Relaxed structures: NiCuC4N4

One point defect at a time was put into a sheet of NiCuC4N4: C vacancy; C-on-N antisite. The perfect cell has 20 atoms. Its lattice was held, and the atoms relaxed.

A sheet of NiCuC4N4, spin-polarized, relaxed in PBEsol:
20
Lattice="-6.9302 6.8975 0 -6.8975 -6.9302 0 0 0 13" pbc="T T F"
N -6.325 -4.807 6.5
C -5.504 -3.982 6.5
Ni -4.223 -2.695 6.5
C -9.856 -1.424 6.5
C -5.51 -1.414 6.5
C -2.942 -1.408 6.5
N -9.034 -0.599 6.5
N -6.335 -0.592 6.5
N -2.12 -0.582 6.5
Cu -7.688 0.754 6.5
Cu -0.774 0.77 6.5
N -9.041 2.1 6.5
N -6.342 2.107 6.5
N -2.127 2.117 6.5
C -9.866 2.922 6.5
C -5.52 2.932 6.5
C -2.952 2.938 6.5
Ni -4.239 4.219 6.5
C -5.526 5.5 6.5
N -6.351 6.321 6.5

A neutral C vacancy in a sheet of NiCuC4N4, 20-atom cell, spin-polarized, relaxed in PBEsol:
19
Lattice="-6.9302 6.8975 0 -6.8975 -6.9302 0 0 0 13" pbc="T T F"
N -6.252 -4.863 6.5
C -5.294 -4.204 6.5
Ni -3.832 -3.083 6.5
C -5.163 -1.759 6.5
C -2.719 -1.616 6.5
C -9.877 -1.308 6.5
N -5.99 -0.936 6.5
N -2.064 -0.655 6.5
N -9.145 -0.39 6.5
Cu -0.769 0.765 6.5
Cu -8.346 1.409 6.5
N -2.12 2.11 6.5
N -6.551 2.217 6.5
N -9.586 2.643 6.5
C -2.947 2.933 6.5
C -5.636 2.953 6.5
Ni -4.245 4.225 6.5
C -5.526 5.5 6.5
N -6.351 6.321 6.5

A neutral C-on-N antisite in a sheet of NiCuC4N4, 20-atom cell, spin-polarized, relaxed in PBEsol:
20
Lattice="-6.9302 6.8975 0 -6.8975 -6.9302 0 0 0 13" pbc="T T F"
N -6.326 -4.809 6.5
C -5.481 -4.005 6.5
Ni -4.212 -2.705 6.5
C -9.852 -1.363 6.5
C -5.504 -1.419 6.5
C -2.919 -1.43 6.5
N -6.333 -0.594 6.5
N -2.119 -0.582 6.5
N -9.029 -0.532 6.5
Cu -7.665 0.732 6.5
Cu -0.783 0.78 6.5
C -8.964 2.024 6.5
N -6.409 2.101 6.5
N -2.138 2.128 6.5
C -9.838 2.894 6.5
C -5.581 2.928 6.5
C -2.963 2.949 6.5
Ni -4.254 4.234 6.5
C -5.54 5.513 6.5
N -6.364 6.334 6.5
